Relaxed structures: Fm-3m CdO(100) on P-4m2 Ga2AsP(100) [zincblende (110)]

6 cells of CdO(100) on 3 of Ga2AsP(100), with [011] along [011]; the film is strained by +2.2% and −3.8% in the plane and +1.0% along its normal. The learned potential PET-MAD placed the film on the substrate, for up to three pairs of terminations. DFT then relaxed up to 6 Å on each side of the interface, with the rest of the substrate held and the rest of the film rigid, and the same atoms of each slab alone.

The interface (18 As, 60 Cd, 36 Ga, 60 O and 18 P atoms), relaxed in r2SCAN+rVV10:
192
Lattice="3.9122 5.5611 0 -7.8245 5.5611 0 0 0 60.48" pbc="T T F"
As 0 0.17 7.42
As -3.912 5.731 7.42
As 0 5.731 7.42
Ga -5.869 4.547 8.155
Ga -1.956 4.547 8.155
Ga 1.956 4.547 8.155
Ga 0.007 1.435 9.542
Ga -3.906 6.996 9.542
Ga 0.007 6.996 9.542
P -1.951 2.784 9.689
P -5.863 8.345 9.689
P -1.951 8.345 9.689
As 0.004 0.038 11.581
Ga -1.952 4.15 11.639
Ga 1.96 4.15 11.639
As -3.908 5.599 11.581
As 0.004 5.599 11.581
Ga -1.952 9.711 11.639
Ga 0 1.439 13.566
P -1.956 2.781 13.566
P 1.956 2.781 13.566
Ga -3.912 7 13.566
Ga 0 7 13.566
P -1.956 8.342 13.566
As 0 0 15.523
Ga -1.956 4.122 15.523
Ga 1.956 4.122 15.523
As -3.912 5.561 15.523
As 0 5.561 15.523
Ga -1.956 9.683 15.523
Ga 0 1.439 17.479
P -1.956 2.781 17.479
P 1.956 2.781 17.479
Ga -3.912 7 17.479
Ga 0 7 17.479
P -1.956 8.342 17.479
As 0 0 19.435
Ga -1.956 4.122 19.435
Ga 1.956 4.122 19.435
As -3.912 5.561 19.435
As 0 5.561 19.435
Ga -1.956 9.683 19.435
Ga 0 1.439 21.391
P -1.956 2.781 21.391
P 1.956 2.781 21.391
Ga -3.912 7 21.391
Ga 0 7 21.391
P -1.956 8.342 21.391
As 0 0 23.347
Ga -1.956 4.122 23.347
Ga 1.956 4.122 23.347
As -3.912 5.561 23.347
As 0 5.561 23.347
Ga -1.956 9.683 23.347
Ga -0.009 1.446 25.3
P -1.949 2.796 25.288
P 1.939 2.789 25.283
Ga -3.95 6.986 25.319
P -1.976 8.295 25.252
Ga 0.012 6.996 25.351
Ga 1.936 4.138 27.227
Ga -1.911 4.198 27.198
As -3.962 5.467 27.226
Ga -2.017 9.62 27.186
As 3.907 5.56 27.251
As 0.024 5.634 27.386
Ga -4.043 6.922 29.138
P -2.095 8.303 29.106
Ga -0.118 1.507 29.16
P 1.94 2.821 29.158
P -1.944 2.977 29.163
Ga 0.024 7.287 29.285
O -0.38 0.593 30.806
Cd -4.169 9.512 30.762
O -4.17 6.36 30.962
O 0.14 7.077 31.224
Cd -3.981 4.208 31.632
Cd 0.448 5.03 31.737
Cd -1.39 2.5 31.766
Cd -6.239 6.452 31.817
Cd -2.137 7.081 31.794
O -2.269 9.485 31.94
O 0.817 2.988 32.04
O -1.856 4.782 32
O -1.481 2.341 34.074
O -4.016 4.334 34.141
O 0.588 5.343 34.133
O -6.568 6.234 34.125
O -2.075 7.108 34.128
Cd 0.906 2.987 34.218
Cd -1.733 4.764 34.202
Cd 2.871 5.677 34.193
Cd -4.315 6.683 34.235
Cd 0.189 7.583 34.191
O -4.643 8.985 34.246
Cd -2.399 9.457 34.154
Cd -1.396 2.484 36.528
O 0.886 2.948 36.528
Cd -4.005 4.338 36.528
O -1.722 4.801 36.528
Cd 0.56 5.265 36.528
O 2.842 5.728 36.528
Cd -6.613 6.192 36.528
O -4.33 6.655 36.528
Cd -2.048 7.119 36.528
O 0.234 7.582 36.528
Cd -4.657 8.972 36.528
O -2.374 9.436 36.528
O -1.396 2.484 38.905
Cd 0.886 2.948 38.905
O -4.005 4.338 38.905
Cd -1.722 4.801 38.905
O 0.56 5.265 38.905
Cd 2.842 5.728 38.905
O -6.613 6.192 38.905
Cd -4.33 6.655 38.905
O -2.048 7.119 38.905
Cd 0.234 7.582 38.905
O -4.657 8.972 38.905
Cd -2.374 9.436 38.905
Cd -1.396 2.484 41.281
O 0.886 2.948 41.281
Cd -4.005 4.338 41.281
O -1.722 4.801 41.281
Cd 0.56 5.265 41.281
O 2.842 5.728 41.281
Cd -6.613 6.192 41.281
O -4.33 6.655 41.281
Cd -2.048 7.119 41.281
O 0.234 7.582 41.281
Cd -4.657 8.972 41.281
O -2.374 9.436 41.281
O -1.396 2.484 43.657
Cd 0.886 2.948 43.657
O -4.005 4.338 43.657
Cd -1.722 4.801 43.657
O 0.56 5.265 43.657
Cd 2.842 5.728 43.657
O -6.613 6.192 43.657
Cd -4.33 6.655 43.657
O -2.048 7.119 43.657
Cd 0.234 7.582 43.657
O -4.657 8.972 43.657
Cd -2.374 9.436 43.657
Cd -1.396 2.484 46.034
O 0.886 2.948 46.034
Cd -4.005 4.338 46.034
O -1.722 4.801 46.034
Cd 0.56 5.265 46.034
O 2.842 5.728 46.034
Cd -6.613 6.192 46.034
O -4.33 6.655 46.034
Cd -2.048 7.119 46.034
O 0.234 7.582 46.034
Cd -4.657 8.972 46.034
O -2.374 9.436 46.034
O -1.396 2.484 48.411
Cd 0.886 2.948 48.411
O -4.005 4.338 48.411
Cd -1.722 4.801 48.411
O 0.56 5.265 48.411
Cd 2.842 5.728 48.411
O -6.613 6.192 48.411
Cd -4.33 6.655 48.411
O -2.048 7.119 48.411
Cd 0.234 7.582 48.411
O -4.657 8.972 48.411
Cd -2.374 9.436 48.411
Cd -1.395 2.485 50.765
O 0.887 2.95 50.754
Cd -4.003 4.338 50.765
O -1.721 4.803 50.754
Cd 0.561 5.265 50.765
O 2.843 5.73 50.754
Cd -6.611 6.192 50.765
O -4.33 6.657 50.754
Cd -2.047 7.119 50.765
O 0.235 7.584 50.754
Cd -4.655 8.973 50.765
O -2.373 9.437 50.754
O -1.398 2.484 53.107
Cd 0.887 2.948 53.105
O -4.006 4.337 53.107
Cd -1.721 4.802 53.105
O 0.558 5.264 53.107
Cd 2.843 5.728 53.105
O -6.614 6.191 53.107
Cd -4.329 6.655 53.105
O -2.05 7.118 53.107
Cd 0.235 7.582 53.105
O -4.658 8.972 53.107
Cd -2.373 9.436 53.105

The strained slab of Fm-3m CdO(100) alone (60 Cd and 60 O atoms), relaxed in r2SCAN+rVV10:
120
Lattice="3.9122 5.5611 0 -7.8245 5.5611 0 0 0 34.56" pbc="T T F"
Cd -1.384 2.516 6.649
O 0.9 2.978 6.633
Cd -3.992 4.37 6.649
O -1.708 4.832 6.633
Cd 0.572 5.297 6.648
O 2.852 5.761 6.633
Cd -6.6 6.223 6.649
O -4.316 6.685 6.633
Cd -2.036 7.15 6.649
O 0.245 7.616 6.633
Cd -4.644 9.004 6.648
O -2.364 9.469 6.633
O -1.384 2.516 8.988
Cd 0.898 2.979 8.987
O -3.992 4.37 8.988
Cd -1.71 4.833 8.987
O 0.572 5.297 8.988
Cd 2.854 5.76 8.987
O -6.601 6.223 8.988
Cd -4.318 6.687 8.987
O -2.036 7.15 8.988
Cd 0.246 7.614 8.987
O -4.644 9.004 8.988
Cd -2.362 9.467 8.987
Cd -1.384 2.516 11.34
O 0.898 2.979 11.34
Cd -3.992 4.369 11.34
O -1.71 4.833 11.34
Cd 0.572 5.296 11.34
O 2.854 5.76 11.34
Cd -6.6 6.223 11.34
O -4.318 6.687 11.34
Cd -2.036 7.15 11.34
O 0.246 7.613 11.34
Cd -4.644 9.004 11.34
O -2.362 9.467 11.34
O -1.384 2.516 13.716
Cd 0.898 2.979 13.716
O -3.992 4.369 13.716
Cd -1.71 4.833 13.716
O 0.572 5.296 13.716
Cd 2.854 5.76 13.716
O -6.6 6.223 13.716
Cd -4.318 6.687 13.716
O -2.036 7.15 13.716
Cd 0.246 7.613 13.716
O -4.644 9.004 13.716
Cd -2.362 9.467 13.716
Cd -1.384 2.516 16.093
O 0.898 2.979 16.093
Cd -3.992 4.369 16.093
O -1.71 4.833 16.093
Cd 0.572 5.296 16.093
O 2.854 5.76 16.093
Cd -6.6 6.223 16.093
O -4.318 6.687 16.093
Cd -2.036 7.15 16.093
O 0.246 7.613 16.093
Cd -4.644 9.004 16.093
O -2.362 9.467 16.093
O -1.384 2.516 18.469
Cd 0.898 2.979 18.469
O -3.992 4.369 18.469
Cd -1.71 4.833 18.469
O 0.572 5.296 18.469
Cd 2.854 5.76 18.469
O -6.6 6.223 18.469
Cd -4.318 6.687 18.469
O -2.036 7.15 18.469
Cd 0.246 7.613 18.469
O -4.644 9.004 18.469
Cd -2.362 9.467 18.469
Cd -1.384 2.516 20.846
O 0.898 2.979 20.846
Cd -3.992 4.369 20.846
O -1.71 4.833 20.846
Cd 0.572 5.296 20.846
O 2.854 5.76 20.846
Cd -6.6 6.223 20.846
O -4.318 6.687 20.846
Cd -2.036 7.15 20.846
O 0.246 7.613 20.846
Cd -4.644 9.004 20.846
O -2.362 9.467 20.846
O -1.384 2.516 23.222
Cd 0.898 2.979 23.222
O -3.992 4.369 23.222
Cd -1.71 4.833 23.222
O 0.572 5.296 23.222
Cd 2.854 5.76 23.222
O -6.6 6.223 23.222
Cd -4.318 6.687 23.222
O -2.036 7.15 23.222
Cd 0.246 7.613 23.222
O -4.644 9.004 23.222
Cd -2.362 9.467 23.222
Cd -1.383 2.516 25.577
O 0.899 2.981 25.565
Cd -3.991 4.37 25.577
O -1.709 4.835 25.565
Cd 0.573 5.297 25.577
O 2.855 5.761 25.565
Cd -6.599 6.223 25.577
O -4.317 6.688 25.565
Cd -2.035 7.15 25.577
O 0.247 7.615 25.565
Cd -4.643 9.004 25.577
O -2.361 9.469 25.565
O -1.385 2.515 27.919
Cd 0.899 2.979 27.916
O -3.994 4.369 27.919
Cd -1.709 4.833 27.916
O 0.571 5.296 27.919
Cd 2.856 5.76 27.916
O -6.602 6.222 27.919
Cd -4.317 6.687 27.916
O -2.038 7.149 27.919
Cd 0.247 7.613 27.916
O -4.646 9.003 27.919
Cd -2.361 9.467 27.916

The interface (18 As, 60 Cd, 36 Ga, 60 O and 18 P atoms), relaxed in r2SCAN+rVV10:
192
Lattice="3.9122 5.5611 0 -7.8245 5.5611 0 0 0 60.48" pbc="T T F"
P -1.956 2.947 7.462
P 1.956 2.947 7.462
P -1.956 8.508 7.462
Ga -0.001 1.808 8.003
Ga -3.914 7.369 8.003
Ga -0.001 7.369 8.003
Ga -1.951 4.116 9.53
Ga 1.961 4.116 9.53
Ga -1.951 9.678 9.53
As -3.907 5.553 9.573
As 0.005 5.552 9.573
As -3.907 11.114 9.573
Ga 0.002 1.443 11.544
P -1.955 2.796 11.53
P 1.958 2.796 11.53
Ga -3.91 7.005 11.544
Ga 0.002 7.005 11.544
P -1.955 8.357 11.53
As 0 0 13.491
Ga -1.956 4.122 13.491
Ga 1.956 4.122 13.491
As -3.912 5.561 13.491
As 0 5.561 13.491
Ga -1.956 9.683 13.491
Ga 0 1.439 15.448
P -1.956 2.781 15.448
P 1.956 2.781 15.448
Ga -3.912 7 15.448
Ga 0 7 15.448
P -1.956 8.342 15.448
As 0 0 17.404
Ga -1.956 4.122 17.404
Ga 1.956 4.122 17.404
As -3.912 5.561 17.404
As 0 5.561 17.404
Ga -1.956 9.683 17.404
Ga 0 1.439 19.36
P -1.956 2.781 19.36
P 1.956 2.781 19.36
Ga -3.912 7 19.36
Ga 0 7 19.36
P -1.956 8.342 19.36
As 0 0 21.316
Ga -1.956 4.122 21.316
Ga 1.956 4.122 21.316
As -3.912 5.561 21.316
As 0 5.561 21.316
Ga -1.956 9.683 21.316
Ga 0 1.439 23.272
P -1.956 2.781 23.272
P 1.956 2.781 23.272
Ga -3.912 7 23.272
Ga 0 7 23.272
P -1.956 8.342 23.272
Ga -1.971 4.131 25.218
Ga 1.933 4.121 25.231
As -3.909 5.583 25.232
As -0.017 5.561 25.219
As -3.921 11.098 25.205
Ga -1.943 9.691 25.251
P -1.972 2.755 27.146
Ga -0.029 1.419 27.153
Ga -0.017 6.991 27.182
Ga -3.873 7.069 27.162
P -5.891 8.3 27.157
P -1.929 8.387 27.24
Ga -2.088 4.106 29.067
Ga 1.849 4.128 29.057
Ga -5.832 4.357 29.115
As -0.07 5.596 29.145
As 3.833 5.585 29.108
As -3.889 5.737 29.148
O -2.347 3.202 30.731
O 1.729 3.412 30.836
O -1.858 9.636 31.048
Cd 1.408 6.502 31.212
Cd -5.912 6.775 31.426
Cd -1.521 7.629 31.647
Cd -0.359 3.396 31.721
Cd -3.236 5.089 31.739
Cd -4.073 9.654 31.716
O -0.36 0.974 31.884
O -0.932 5.608 31.992
O -3.792 7.349 31.956
O -3.366 4.95 34.005
O -1.326 7.961 34.048
Cd -0.373 0.935 34.102
Cd -2.951 2.732 34.139
O -0.647 3.28 34.058
Cd -5.632 4.633 34.116
O 1.286 6.05 34.115
O -5.931 6.92 34.074
Cd -3.656 7.372 34.143
O -3.996 9.708 34.05
Cd 1.596 3.717 34.154
Cd -0.993 5.594 34.164
O -0.369 0.92 36.457
O -2.978 2.773 36.457
Cd -0.695 3.237 36.457
O 1.587 3.7 36.457
O -5.586 4.627 36.457
Cd -3.303 5.09 36.457
O -1.021 5.554 36.457
Cd 1.261 6.017 36.457
Cd -5.912 6.944 36.457
O -3.63 7.408 36.457
Cd -1.347 7.871 36.457
Cd -3.955 9.725 36.457
Cd -0.369 0.92 38.833
Cd -2.978 2.773 38.833
O -0.695 3.237 38.833
Cd 1.587 3.7 38.833
Cd -5.586 4.627 38.833
O -3.303 5.09 38.833
Cd -1.021 5.554 38.833
O 1.261 6.017 38.833
O -5.912 6.944 38.833
Cd -3.63 7.408 38.833
O -1.347 7.871 38.833
O -3.955 9.725 38.833
O -0.369 0.92 41.21
O -2.978 2.773 41.21
Cd -0.695 3.237 41.21
O 1.587 3.7 41.21
O -5.586 4.627 41.21
Cd -3.303 5.09 41.21
O -1.021 5.554 41.21
Cd 1.261 6.017 41.21
Cd -5.912 6.944 41.21
O -3.63 7.408 41.21
Cd -1.347 7.871 41.21
Cd -3.955 9.725 41.21
Cd -0.369 0.92 43.586
Cd -2.978 2.773 43.586
O -0.695 3.237 43.586
Cd 1.587 3.7 43.586
Cd -5.586 4.627 43.586
O -3.303 5.09 43.586
Cd -1.021 5.554 43.586
O 1.261 6.017 43.586
O -5.912 6.944 43.586
Cd -3.63 7.408 43.586
O -1.347 7.871 43.586
O -3.955 9.725 43.586
O -0.369 0.92 45.963
O -2.978 2.773 45.963
Cd -0.695 3.237 45.963
O 1.587 3.7 45.963
O -5.586 4.627 45.963
Cd -3.303 5.09 45.963
O -1.021 5.554 45.963
Cd 1.261 6.017 45.963
Cd -5.912 6.944 45.963
O -3.63 7.408 45.963
Cd -1.347 7.871 45.963
Cd -3.955 9.725 45.963
Cd -0.369 0.92 48.339
Cd -2.978 2.773 48.339
O -0.695 3.237 48.339
Cd 1.587 3.7 48.339
Cd -5.586 4.627 48.339
O -3.303 5.09 48.339
Cd -1.021 5.554 48.339
O 1.261 6.017 48.339
O -5.912 6.944 48.339
Cd -3.63 7.408 48.339
O -1.347 7.871 48.339
O -3.955 9.725 48.339
O -0.368 0.921 50.682
O -2.977 2.775 50.682
Cd -0.694 3.237 50.694
O 1.588 3.702 50.682
O -5.585 4.629 50.682
Cd -3.302 5.091 50.694
O -1.02 5.556 50.682
Cd 1.262 6.018 50.694
Cd -5.91 6.944 50.694
O -3.629 7.409 50.682
Cd -1.346 7.871 50.694
Cd -3.954 9.725 50.694
Cd -0.368 0.92 53.033
Cd -2.976 2.773 53.033
O -0.697 3.236 53.036
Cd 1.588 3.7 53.033
Cd -5.584 4.627 53.033
O -3.305 5.09 53.036
Cd -1.02 5.554 53.033
O 1.259 6.016 53.036
O -5.913 6.943 53.036
Cd -3.628 7.408 53.033
O -1.349 7.87 53.036
O -3.957 9.724 53.036
